Relaxed surfaces of AsLiF6 (R-3)

Miller indices refer to the conventional cell with roughly a = 4.9 Å, c = 13.0 Å. A slab's termination, or an adsorbate's site, needn't be the most stable one. Unless it was free, the lattice is the bulk crystal's, which may come from another functional.

A (01-12) slab (3 As, 18 F and 3 Li atoms), relaxed in r2SCAN:
24
Lattice="4.9428 0 0 0 5.2096 0 0 0 24.5032" pbc="T T F"
F 0.497 0.423 6.973
F 3.99 1.966 8.225
F 3.52 4.752 8.239
As 4.916 0.53 8.588
Li 2.489 3.147 8.793
F 1.353 1.524 8.996
F 0.875 4.299 9.006
F 4.393 0.643 10.252
F 3.069 3.256 10.626
F 1.078 2.441 11.818
F 1.619 4.838 11.829
Li 0 0.78 12.252
As 2.471 3.385 12.252
F 3.324 1.932 12.674
F 3.865 4.328 12.685
F 1.874 3.513 13.877
F 0.55 0.917 14.251
F 3.59 0.036 15.508
F 4.068 2.471 15.498
Li 2.454 3.623 15.711
As 0.027 1.03 15.915
F 1.423 2.017 16.265
F 0.952 4.804 16.278
F 4.445 1.137 17.531

A (11-26) slab (7 As, 42 F and 7 Li atoms), relaxed in r2SCAN:
56
Lattice="7.1813 0 0 -3.402 7.8561 0 0 0 27.237" pbc="T T F"
F 0.941 3.932 6.951
F 0.376 1.9 8.248
F -0.975 3.949 8.514
As 0.739 3.529 8.591
F 2.46 3.151 8.737
F -2.394 6.914 8.689
Li 4.365 3.551 8.995
F 1.102 5.193 9.034
F 4.019 5.033 10.067
F 2.847 7.186 10.182
F 4.815 2.236 10.297
F 0.545 3.21 10.311
Li 0.958 6.518 10.446
As -2.669 6.691 10.352
F -1.014 6.168 10.568
F 1.203 0.468 10.711
F 4.05 0.317 11.592
F 2.888 2.476 11.79
Li 0.919 2.024 11.881
F 1.467 5.441 11.938
As 4.527 1.939 11.998
F 4.24 6.408 12.054
F 6.178 1.432 12.17
F 5.001 3.572 12.361
F 0.655 3.529 13.239
F -0.507 5.684 13.391
F 1.428 0.83 13.565
As 1.132 5.155 13.619
Li 4.722 5.155 13.619
F 4.237 1.623 13.673
F 2.77 4.625 13.846
F 1.608 6.78 13.998
F -2.737 6.737 14.876
F 6.669 1.021 15.067
As 1.138 0.514 15.239
F 5.204 3.902 15.183
F 0.797 4.869 15.299
Li 4.746 0.429 15.356
F -0.625 7.834 15.447
F 1.615 2.137 15.645
F 4.462 1.985 16.526
F 3.277 4.142 16.669
Li 1.305 3.791 16.791
F 0.85 0.217 16.94
As 4.933 3.619 16.885
F 1.718 7.1 16.926
F -0.583 3.123 17.055
F -1.756 5.276 17.17
F 1.161 5.117 18.203
Li -2.102 6.758 18.242
F 4.657 3.395 18.548
F -0.197 7.158 18.5
As 1.524 6.781 18.646
F 3.238 6.361 18.723
F 5.289 0.553 18.989
F 1.322 6.378 20.286

A (0001) slab (6 As, 36 F and 6 Li atoms), relaxed in r2SCAN:
48
Lattice="4.9428 0 0 0 8.5611 0 0 0 27.1353" pbc="T T F"
F 3.238 0.314 8.2
F 0.999 1.38 8.219
F 3.076 2.773 8.24
F 0.809 4.453 8.25
F 3.529 5.566 8.24
F 0.626 6.948 8.199
Li 4.918 8.503 9.058
As 2.44 1.523 9.171
As 0.006 5.624 9.168
F 1.775 0.181 10.151
F 3.878 1.482 10.21
F 1.394 5.826 10.229
F 4.169 6.934 10.164
F 1.667 2.611 10.276
F 4.326 4.444 10.298
Li 2.487 7.062 11.339
Li 4.929 2.914 11.404
F 0.535 1.317 12.565
F 3.304 3.133 12.562
F 1.055 4.13 12.575
F 3.04 5.58 12.564
F 0.873 7.445 12.561
F 3.541 8.367 12.557
As 0 0 13.568
As 2.471 4.281 13.568
F 1.402 0.194 14.579
F 4.07 1.116 14.574
F 1.903 2.981 14.571
F 3.888 4.431 14.56
F 1.639 5.428 14.574
F 4.408 7.244 14.571
Li 0.014 5.647 15.731
Li 2.456 1.499 15.796
F 0.617 4.117 16.837
F 3.549 2.735 16.906
F 3.276 5.95 16.859
F 1.065 7.08 16.925
F 0.774 1.627 16.972
F 3.168 8.38 16.985
As 4.937 2.937 17.967
As 2.503 7.038 17.964
Li 0.025 0.058 18.077
F 4.317 1.613 18.937
F 1.414 2.996 18.895
F 4.134 4.108 18.886
F 1.867 5.788 18.896
F 3.944 7.181 18.916
F 1.705 8.247 18.935

A (11-20) slab (5 As, 30 F and 5 Li atoms), relaxed in r2SCAN:
40
Lattice="5.2096 0 0 0.52 7.1624 0 0 0 26.7633" pbc="T T F"
F 4.774 6.926 6.926
F 1.962 6.863 7.485
F 5.321 1.752 7.941
As 5.2 0.027 8.313
Li 0.33 3.53 8.688
F 5.574 5.477 8.765
F 3.759 0.363 9.251
F 2.02 3.177 9.479
F 0.906 0.32 9.785
F 4.372 3.176 10.142
F 3.027 5.211 10.37
Li 2.593 0.007 10.815
As 2.88 3.585 10.944
F 2.726 1.946 11.479
F 1.384 3.985 11.726
F 4.773 6.763 11.989
F 3.769 3.995 12.374
F 1.966 6.779 12.499
F 5.316 1.653 12.836
As 0 0 13.382
Li 0.26 3.581 13.382
F 0.414 5.51 13.927
F 3.763 0.383 14.265
F 1.961 3.167 14.389
F 0.957 0.4 14.774
F 4.345 3.178 15.037
F 3.004 5.217 15.285
As 2.85 3.578 15.819
Li 3.136 7.155 15.948
F 2.703 1.951 16.393
F 1.358 3.986 16.621
F 4.824 6.843 16.978
F 3.709 3.985 17.285
F 1.97 6.8 17.513
F 0.156 1.686 17.999
Li 5.399 3.632 18.075
As 0.529 7.135 18.45
F 0.408 5.41 18.822
F 3.767 0.3 19.278
F 0.956 0.236 19.837
